Relaxed structures: I-42d ZnSnP2(110) on I-42d CuInSe2(110)

1 cell of ZnSnP2(110) on 1 of CuInSe2(110), with [1-11] along [1-11]; the film is strained by +2.9% and +2.8% in the plane and −1.4% along its normal. The learned potential PET-MAD placed the film on the substrate, for up to three pairs of terminations. DFT then relaxed up to 6 Å on each side of the interface, with the rest of the substrate held and the rest of the film rigid, and the same atoms of each slab alone.

The interface (11 Cu, 11 In, 24 P, 22 Se, 12 Sn and 12 Zn atoms), relaxed in r2SCAN+rVV10:
92
Lattice="7.1032 0 0 -2.3901 6.689 0 0 0 57.6" pbc="T T F"
Se 2.552 0.927 6.578
Se 4.715 4.078 6.745
In -1.908 6.515 7.449
Cu 2.667 3.074 7.466
Cu 3.309 0.126 8.687
Se 1.193 4.343 8.79
In 5.916 3.265 8.892
Se 5.732 0.689 9.022
Se 2.285 0.762 10.79
In 2.359 3.377 10.914
Cu 4.705 6.684 10.897
Se 4.801 4.273 11.048
Se 5.988 0.937 12.839
In 3.552 0 12.962
Cu -1.195 3.345 12.962
Se 1.099 4.08 13.086
Se 4.65 4.08 14.884
In 0 0 15.008
Cu 2.357 3.345 15.008
Se 2.436 0.937 15.131
Se 1.241 4.282 16.93
Cu 3.552 0 17.053
In -1.195 3.345 17.053
Se 5.845 0.735 17.177
Se 2.294 0.735 18.976
Cu 0 0 19.099
In 2.357 3.345 19.099
Se 4.793 4.282 19.223
Se 5.988 0.937 21.021
In 3.552 0 21.145
Cu -1.195 3.345 21.145
Se 1.099 4.08 21.268
Se 4.648 4.082 23.055
In 0.003 0.003 23.186
Cu 2.361 3.336 23.179
Se 2.441 0.935 23.318
Se 1.247 4.284 25.09
In -1.184 3.343 25.205
Cu 3.556 0.005 25.25
Se 5.859 0.74 25.36
Se 2.289 0.769 27.158
In 2.275 3.414 27.333
Se 4.749 4.328 27.332
Cu 7.04 0.103 27.413
P 5.929 0.975 29.131
Sn 3.57 0.034 29.336
Zn -1.198 3.359 29.372
P 1.038 4.197 29.374
P 4.578 4.201 31.148
Sn 7.047 0.07 31.21
Zn 2.294 3.417 31.24
P 2.324 1.001 31.312
P 1.13 4.339 33.112
Zn 3.491 0.075 33.192
Sn 5.852 3.408 33.191
P 5.785 0.853 33.27
P 2.23 0.855 35.069
Zn 7.035 0.075 35.151
Sn 2.298 3.41 35.152
P 4.683 4.339 35.232
P 5.879 0.994 37.033
Sn 3.493 0.067 37.113
Zn 5.84 3.419 37.113
P 1.034 4.2 37.195
P 4.586 4.2 38.994
Sn 7.045 0.066 39.077
Zn 2.288 3.42 39.076
P 2.326 0.994 39.157
Zn 3.484 0.074 41.038
Sn 5.849 3.411 41.038
P 1.133 4.338 40.958
P 5.781 0.856 41.12
P 2.23 0.855 42.918
Zn 7.035 0.075 43.001
Sn 2.298 3.41 43.002
P 4.683 4.339 43.082
P 5.879 0.994 44.883
Sn 3.493 0.067 44.962
Zn 5.84 3.419 44.963
P 1.034 4.2 45.044
P 4.598 4.193 46.835
Sn 7.041 0.061 46.922
Zn 2.298 3.419 46.909
P 2.334 0.98 47.022
P 1.123 4.38 48.812
Sn 5.872 3.403 48.903
Zn 3.446 0.11 48.998
P 5.762 0.851 48.975
Sn 2.562 3.128 50.422
Zn -2.121 6.604 50.423
P 2.353 0.787 51.029
P 4.733 4.264 50.984

The strained slab of I-42d ZnSnP2(110) alone (24 P, 12 Sn and 12 Zn atoms), relaxed in r2SCAN+rVV10:
48
Lattice="7.1032 0 0 -2.3901 6.689 0 0 0 35.84" pbc="T T F"
P 1.166 4.112 6.947
P 5.934 0.922 7.002
Zn -0.907 3.242 7.588
Sn 1.378 6.456 7.58
Zn 2.268 3.465 8.988
P 4.584 4.19 9.006
Sn 7.071 0.051 9.074
P 2.316 1.041 9.166
P 1.143 4.324 10.955
Zn 3.505 0.071 11.067
P 5.801 0.841 11.14
Sn 5.856 3.398 11.062
P 2.235 0.851 12.932
Zn 7.04 0.071 13.015
Sn 2.304 3.406 13.016
P 4.688 4.335 13.096
P 5.885 0.989 14.897
Sn 3.498 0.062 14.977
Zn 5.846 3.414 14.977
P 1.04 4.196 15.058
Sn 7.05 0.061 16.941
Zn 2.294 3.415 16.94
P 4.592 4.195 16.857
P 2.332 0.99 17.02
P 1.138 4.334 18.821
Zn 3.489 0.07 18.901
Sn 5.855 3.407 18.901
P 5.787 0.852 18.983
P 2.235 0.851 20.782
Zn 7.04 0.071 20.864
Sn 2.304 3.406 20.865
P 4.688 4.335 20.945
P 5.885 0.989 22.746
Sn 3.498 0.062 22.826
Zn 5.846 3.414 22.826
P 1.04 4.196 22.908
P 4.604 4.188 24.698
Sn 7.047 0.056 24.786
Zn 2.303 3.414 24.773
P 2.339 0.975 24.885
P 1.128 4.375 26.675
P 5.768 0.846 26.838
Sn 5.878 3.398 26.766
Zn 3.452 0.105 26.861
Sn 2.567 3.124 28.286
Zn -2.115 6.6 28.287
P 4.739 4.26 28.847
P 2.359 0.783 28.892
